Relaxed structures: P21/m ZrTe3(10-1) on Pnma Sb2S3(100)

1 cell of ZrTe3(10-1) on 1 of Sb2S3(100), with [010] along [010]; the film is strained by +1.1% and −3.3% in the plane and +0.5% along its normal. The learned potential PET-MAD placed the film on the substrate, for up to three pairs of terminations. DFT then relaxed up to 6 Å on each side of the interface, with the rest of the substrate held and the rest of the film rigid, and the same atoms of each slab alone.

The interface (24 S, 16 Sb, 18 Te and 6 Zr atoms), relaxed in r2SCAN+rVV10:
64
Lattice="3.8389 0 0 0 11.2201 0 0 0 51.2" pbc="T T F"
S 0.951 2.081 6.671
Sb 2.872 0.428 7.36
S 2.871 4.945 7.412
S 0.956 9.772 8.488
Sb 0.952 3.829 8.599
Sb 2.875 7.598 9.348
S 2.874 1.307 9.631
S 0.954 6.249 10.382
Sb 0.949 10.801 10.723
S 2.873 9.023 11.399
S 0.96 3.47 12.401
Sb 2.879 5.224 13.054
S 2.879 0.681 13.325
S 0.96 6.979 14.174
Sb 0.96 1.948 14.419
Sb 2.879 9.272 15.075
S 2.879 4.241 15.319
S 0.96 10.539 16.168
Sb 0.96 5.997 16.44
S 2.879 7.751 17.092
S 0.96 2.14 18.123
Sb 2.879 0.387 18.775
S 2.879 4.929 19.047
S 0.96 9.851 19.895
Sb 0.96 3.662 20.14
Sb 2.879 7.558 20.796
S 2.879 1.369 21.041
S 0.96 6.291 21.89
Sb 0.96 10.834 22.161
S 2.879 9.08 22.814
S 0.969 3.387 23.802
Sb 2.901 5.296 24.472
S 2.887 0.576 24.906
S 0.969 6.967 25.462
Sb 0.968 2.138 25.902
Sb 2.886 9.665 26.472
S 2.889 4.092 26.68
Sb 0.969 6.005 27.845
S 0.966 10.593 27.819
S 2.889 7.579 28.643
Te 0.971 5.265 30.838
Te 2.89 2.15 30.895
Te 0.97 9.523 30.889
Zr 2.89 7.358 31.51
Zr 0.971 3.089 32.947
Te 2.891 0.911 33.361
Te 0.971 8.479 33.434
Te 2.891 5.136 33.856
Te 0.97 2.867 36.065
Te 2.894 10.819 36.301
Te 0.97 7.031 36.392
Zr 2.892 4.906 36.989
Zr 0.969 0.594 38.305
Te 2.887 9.698 38.91
Te 0.971 5.889 38.986
Te 2.889 2.633 39.228
Te 0.972 0.427 41.368
Te 2.899 8.258 41.728
Te 0.973 4.598 41.905
Zr 2.892 2.415 42.376
Zr 0.975 9.583 43.519
Te 0.972 3.318 44.385
Te 2.895 7.578 44.486
Te 2.895 0.244 44.619

The strained slab of P21/m ZrTe3(10-1) alone (18 Te and 6 Zr atoms), relaxed in r2SCAN+rVV10:
24
Lattice="3.8389 0 0 0 11.2201 0 0 0 28" pbc="T T F"
Te 0.974 5.24 6.973
Te 0.974 9.158 7.127
Te 2.891 2.162 7.254
Zr 2.893 7.103 8.075
Zr 0.972 3.09 9.271
Te 2.891 0.904 9.709
Te 0.974 8.507 9.814
Te 2.891 5.076 10.26
Te 0.97 2.83 12.42
Te 0.97 6.994 12.747
Te 2.894 10.782 12.656
Zr 2.891 4.869 13.344
Zr 0.969 0.557 14.66
Te 0.971 5.852 15.341
Te 2.887 9.661 15.264
Te 2.888 2.596 15.583
Te 0.971 0.39 17.723
Te 2.898 8.221 18.083
Te 0.973 4.561 18.26
Zr 2.891 2.378 18.731
Zr 0.974 9.546 19.874
Te 0.972 3.281 20.74
Te 2.894 7.541 20.841
Te 2.894 0.207 20.974
